Relaxed surfaces of Al2LiO4 (Fd-3m)

Miller indices refer to the conventional cell with roughly a = 8.0 Å. A slab's termination, or an adsorbate's site, needn't be the most stable one. Unless it was free, the lattice is the bulk crystal's, which may come from another functional.

A (100) slab (12 Al, 6 Li and 24 O atoms, net moment 6 μB), relaxed in r2SCAN with the first 14 atoms held:
42
Lattice="5.6828 0 0 0 5.6828 0 0 0 25.2292" pbc="T T F"
Li 1.421 2.841 11.048
O 4.262 1.253 11.934
O 4.262 4.43 11.934
Al 0 0 12.053
Al 2.841 0 12.053
O 1.421 1.253 12.172
O 1.421 4.43 12.172
Li 4.262 2.841 13.057
O 0.168 0 13.943
O 2.673 0 13.943
Al 1.421 1.421 14.062
Al 1.421 4.262 14.062
O 0.168 2.841 14.181
O 2.673 2.841 14.181
Li 4.262 0 7.302
O 1.421 1.764 7.728
O 1.421 3.919 7.728
O 4.262 1.615 8.055
O 4.262 4.068 8.055
Al 2.849 2.841 8.177
Al 5.675 2.841 8.177
Li 1.421 0 9.045
O 2.997 2.841 9.968
O 5.527 2.841 9.968
O 3.007 0 10.127
O 5.517 0 10.127
Al 4.262 1.44 10.07
Al 4.262 4.243 10.07
Li 4.262 0 15.054
O 1.421 1.603 16.012
Al 2.88 2.841 16.027
Al 5.644 2.841 16.027
O 1.421 4.08 16.012
O 4.262 1.568 16.13
O 4.262 4.115 16.13
Li 1.421 0 17.228
Al 4.262 1.369 17.932
Al 4.262 4.314 17.932
O 3.15 2.841 18.059
O 5.375 2.841 18.059
O 3.17 0 18.354
O 5.354 0 18.354

A (100) slab (24 Al, 12 Li and 48 O atoms, net moment 12 μB), relaxed in r2SCAN with the first 30 atoms held:
84
Lattice="5.6828 0 0 0 11.3655 0 0 0 26.115" pbc="T T F"
Li 2.841 4.262 11.048
Li 2.841 9.945 11.048
O 1.253 1.421 11.934
O 4.43 1.421 11.934
O 1.253 7.103 11.934
O 4.43 7.103 11.934
Al 0 0 12.053
Al 0 2.841 12.053
Al 0 5.683 12.053
Al 0 8.524 12.053
O 1.253 4.262 12.172
O 4.43 4.262 12.172
O 1.253 9.945 12.172
O 4.43 9.945 12.172
Li 2.841 1.421 13.057
Li 2.841 7.103 13.057
O 0 3.009 13.943
O 0 5.515 13.943
O 0 8.692 13.943
O 0 11.198 13.943
Al 1.421 4.262 14.062
Al 4.262 4.262 14.062
Al 1.421 9.945 14.062
Al 4.262 9.945 14.062
O 2.841 3.009 14.181
O 2.841 5.515 14.181
O 2.841 8.692 14.181
O 2.841 11.198 14.181
Li 0 1.421 15.067
Li 0 7.103 15.067
Li 0 7.099 7.274
O 1.756 4.305 7.747
O 3.926 4.305 7.747
O 1.756 9.902 7.745
O 3.926 9.902 7.745
O 1.737 1.42 8.034
O 3.945 1.42 8.034
O 1.608 7.104 8.072
O 4.075 7.104 8.072
Al 2.841 2.917 8.176
Al 2.841 5.714 8.188
Al 2.841 8.494 8.186
Al 2.841 11.289 8.175
Li 0 4.244 8.978
Li 0 9.964 8.975
O 2.841 0.145 9.971
O 2.841 2.694 9.971
O 2.841 5.842 9.981
O 2.841 8.366 9.98
O 0 0.181 10.103
Al 1.454 1.419 10.082
Al 4.229 1.419 10.082
O 0 2.659 10.104
O 0 5.847 10.13
Al 1.44 7.105 10.072
Al 4.242 7.105 10.072
O 0 8.361 10.13
Al 2.841 0.009 16.034
Al 2.841 2.826 16.014
O 1.594 4.263 16.018
O 4.089 4.263 16.018
Al 2.841 5.699 16.014
Al 2.841 8.515 16.033
O 1.583 9.945 15.998
O 4.099 9.945 15.998
O 1.578 1.432 16.16
O 4.104 1.432 16.16
O 1.579 7.093 16.162
O 4.104 7.093 16.162
Li 0 4.258 17.058
Li 0 9.946 17.161
Al 1.391 1.446 17.946
Al 4.292 1.446 17.946
Al 1.39 7.078 17.947
Al 4.293 7.078 17.947
O 2.841 0.228 17.993
O 2.841 8.296 17.995
O 2.841 2.592 18.13
O 2.841 5.934 18.133
O 0 0.383 18.418
O 0 2.555 18.362
O 0 5.967 18.363
O 0 8.14 18.42
Li 2.841 4.262 18.843

A (311) slab (20 Al, 10 Li and 40 O atoms, net moment 10 μB), relaxed in r2SCAN with the first 26 atoms held:
70
Lattice="5.6828 0 0 -2.8414 9.4238 0 0 0 26.1757" pbc="T T F"
O -0.168 0.806 10.88
O 3.009 0.806 10.88
Al 4.262 2.142 11.378
O -0.168 3.477 11.876
O 3.009 3.477 11.876
O 1.421 8.341 11.948
O -1.421 8.24 12.163
Li 1.421 6.425 12.287
Al 0 0 12.59
Al 2.841 0 12.59
Al -1.421 4.712 12.59
Li 1.421 2.998 12.892
O 4.262 1.184 13.016
O 1.421 1.082 13.231
O -0.168 5.946 13.303
O 3.009 5.946 13.303
Al -1.421 7.282 13.801
O -0.168 8.618 14.299
O 3.009 8.618 14.299
O 4.262 4.058 14.371
O 1.421 3.957 14.586
Li 4.262 2.142 14.71
Al 1.421 0.428 15.013
Al 0 5.14 15.013
Al 2.841 5.14 15.013
Li 1.421 8.139 15.316
O 0.559 2.88 6.81
O -1.419 7.839 7.035
O 1.408 7.527 7.32
Li -1.47 5.927 7.728
Al -0.02 8.62 7.897
Al 2.852 8.583 7.891
O 1.402 0.35 8.015
Al 1.307 4 7.95
Li 4.853 2.093 8.171
O 4.272 0.286 8.292
O 2.651 5.096 8.317
O 0.086 5.19 8.42
Al 1.398 6.462 9.018
O 1.391 3.163 9.507
O 0.145 7.793 9.493
O 2.688 7.755 9.483
O 4.262 3.105 9.699
Li 1.446 1.317 9.968
Al -0.012 4.318 10.213
Al 2.829 4.277 10.164
Al 1.423 8.984 10.207
Li -1.428 7.296 10.515
O 1.424 5.464 10.581
O -1.444 5.369 10.801
O -1.41 6.33 15.468
O 2.688 1.675 15.639
O 1.429 6.248 15.636
O 0.164 1.645 15.789
Al 1.423 2.999 16.166
O 0.19 4.336 16.803
O 2.702 4.275 16.753
O -1.372 9.203 16.922
O 1.372 9.018 16.992
Al 2.957 0.902 17.228
Li -1.238 7.228 17.154
Al 1.497 5.537 17.303
Al -0.021 0.855 17.51
Li 4.286 3.703 17.648
O 1.487 1.952 17.836
O 4.245 1.838 18.074
O 2.762 6.589 18.165
O 0.575 6.681 18.445
Al 1.756 8.012 18.384
O 2.563 9.382 19.166
